Relaxed surfaces of CRe6N2Ru (P-6m2)

Miller indices refer to the conventional cell with roughly a = 2.8 Å, c = 16.9 Å. A slab's termination, or an adsorbate's site, needn't be the most stable one. Unless it was free, the lattice is the bulk crystal's, which may come from another functional.

A (0001) slab with N2Re2Ru beyond the crystal's formula (CN4Re8Ru2), relaxed in r2SCAN:
15
Lattice="2.8275 0 0 -1.4138 2.4487 0 0 0 38.3725" pbc="T T F"
N 1.414 0.816 7.472
Re 0 1.632 8.574
Ru 1.414 0.816 10.743
Re 0 1.632 12.878
N 1.414 0.816 14.235
Re 0 1.632 15.709
Re 1.414 0.816 17.796
C 0 1.632 19.186
Re 1.414 0.816 20.576
Re 0 1.632 22.664
N 1.414 0.816 24.137
Re 0 1.632 25.495
Ru 1.414 0.816 27.63
Re 0 1.632 29.798
N 1.414 0.816 30.901

A (0001) slab with CN2Re4 beyond the crystal's formula (C2N4Re10Ru), relaxed in r2SCAN:
17
Lattice="2.8275 0 0 -1.4138 2.4487 0 0 0 41.2703" pbc="T T F"
N 1.414 0.816 7.467
Re 0 1.632 8.593
Re 1.414 0.816 10.802
C 0 1.632 12.181
Re 1.414 0.816 13.603
Re 0 1.632 15.695
N 1.414 0.816 17.128
Re 0 1.632 18.52
Ru 1.414 0.816 20.635
Re 0 1.632 22.75
N 1.414 0.816 24.142
Re 0 1.632 25.576
Re 1.414 0.816 27.668
C 0 1.632 29.089
Re 1.414 0.816 30.468
Re 0 1.632 32.677
N 1.414 0.816 33.803

A (0001) slab with N2Re4Ru2 beyond the crystal's formula (C2N6Re16Ru4), relaxed in r2SCAN:
28
Lattice="2.8275 0 0 0 4.8974 0 0 0 38.3725" pbc="T T F"
N 1.414 0.727 7.586
Re 0 1.649 8.597
Re 1.414 4.035 8.691
Ru 1.414 0.833 10.741
Ru 0 3.29 10.755
Re 0 1.651 12.841
Re 1.414 4.084 12.899
N 1.414 0.821 14.244
N 0 3.272 14.244
Re 0 1.635 15.686
Re 1.414 4.088 15.715
Re 1.414 0.822 17.796
Re 0 3.27 17.795
C 0 1.636 19.186
C 1.414 4.088 19.186
Re 1.414 0.822 20.576
Re 0 3.27 20.577
Re 0 1.635 22.686
Re 1.414 4.088 22.657
N 1.414 0.821 24.129
N 0 3.272 24.129
Re 0 1.651 25.531
Re 1.414 4.084 25.474
Ru 1.414 0.833 27.631
Ru 0 3.29 27.617
Re 1.414 4.035 29.681
Re 0 1.649 29.776
N 1.414 0.727 30.786
